Relaxed point defects in NiP4O11 (P-1)

Each is one defect in a periodic cell, named by the atoms that it adds and removes. Nearby atoms may have rearranged, and its site needn't be the most stable one. Unless it was free, the lattice is the bulk crystal's, which may come from another functional.

One O vacancy (Ni8O87P32, net moment 16 μB), relaxed in r2SCAN+U:
127
Lattice="-3.4503 5.6262 9.4538 2.341 2.1207 18.911 2.0221 20.3548 18.9057" pbc="T T T"
O -0.015 2.025 3.453
O 0.654 3.644 5.994
O 0.598 1.866 7.762
O 0.347 8.023 8.559
O -0.813 3.594 8.833
O -1.743 5.845 9.453
P -1.244 4.579 9.988
O 0.026 4.793 10.859
O -0.436 7.789 11.221
P 1.211 3.858 11.457
P 0.66 8.374 12.017
O 0.277 2.778 12.241
O 0.086 11.918 12.236
O -0.017 9.518 12.921
P 0.168 10.967 13.462
O -0.414 5.577 13.813
O -0.82 11.235 14.511
P -1.408 5.872 14.848
O -1.216 7.32 15.378
O 1.598 6.866 15.822
O 1.421 15.993 15.826
P -1.907 8.451 16.293
P -2.454 12.958 16.871
O -0.833 9.037 17.11
O 1.163 3.855 17.533
O -1.283 12.019 17.464
O 1.005 12.991 17.519
O 1.887 8.521 17.803
O 1.727 17.682 17.791
P -0.009 12.176 18.352
Ni 0.177 8.756 18.844
Ni -0.013 17.875 18.841
O 0.045 6.57 18.877
O 0.434 10.894 18.888
O -0.112 15.69 18.874
O -0.426 13.196 19.493
O -1.615 8.768 19.781
P -0.261 5.61 19.935
P -0.419 14.728 19.932
O -1.853 14.933 20.524
O 1.067 8.736 20.672
O 0.873 17.839 20.669
O 0.694 5.605 21.185
O 0.499 14.739 21.204
P 2.295 5.332 21.27
P 2.21 9.427 21.298
P 2.105 14.445 21.295
P 2.003 18.508 21.33
O 1.925 11.03 21.477
O 1.764 20.123 21.462
O -1.467 10.318 21.839
O -1.632 19.438 21.833
O -1.906 13.176 22.311
O 2.112 13.282 22.419
O 2.513 18.128 22.656
P 1.646 11.849 22.783
P 1.498 20.968 22.757
O -1.762 16.678 23.333
O 0.164 20.911 23.331
O -1.604 7.538 23.36
Ni -1.735 11.53 23.448
O 0.316 11.75 23.36
Ni -1.907 20.648 23.436
O 0.791 7.203 23.84
Ni 2.85 7.428 23.781
Ni 2.667 16.528 23.802
O 2.7 11.412 23.88
O 0.612 16.252 23.86
O 2.546 20.537 23.862
P -0.531 7.096 24.437
P -0.721 16.207 24.437
O -1.601 9.929 24.613
O -1.78 19.054 24.594
O -1.271 14.811 24.811
O 2.85 14.893 24.902
O 2.558 8.633 25.391
O 2.382 17.757 25.396
O -0.958 17.052 25.737
O -0.796 7.912 25.751
P -1.08 9.512 25.924
P -1.165 13.626 25.924
P -1.238 18.652 25.903
P -1.338 22.742 25.932
O 0.425 13.408 25.983
O 0.261 22.422 26.029
O 0.05 10.184 26.596
O -0.116 19.348 26.553
O 2.753 13.141 26.698
P 1.2 22.419 27.284
P 1.3 13.329 27.364
O 2.564 19.3 27.456
O 1.379 14.983 27.664
O 0.897 21.466 28.349
Ni 0.925 9.962 28.39
O 0.482 17.232 28.373
Ni 0.764 19.308 28.386
P 0.956 15.929 28.835
O -0.755 10.452 29.386
O -0.968 19.524 29.427
O -0.065 15.085 29.655
O -0.217 24.109 29.734
O 2.207 16.077 29.771
O 1.754 19.045 30.129
P 3.366 15.124 30.355
P 2.841 19.616 30.938
O -0.476 12.083 31.385
O -0.66 21.202 31.397
O 2.16 20.748 31.86
O -0.684 14.648 32.056
P 2.348 22.195 32.387
O 1.762 16.815 32.753
O 1.356 22.5 33.419
P 0.764 17.123 33.779
O 0.952 18.561 34.312
O 0.804 16.179 35.022
O 0.66 25.28 34.985
P 0.248 19.696 35.234
P -0.278 24.202 35.776
O 1.348 20.282 36.025
O 0.895 23.252 36.361
P 2.153 23.405 37.264
O 2.594 22.129 37.814
O 1.741 24.433 38.401
O 0.537 20.01 38.691
O 0.349 26.187 39.469
O 0.276 24.418 41.232
O 1.034 26.018 43.709
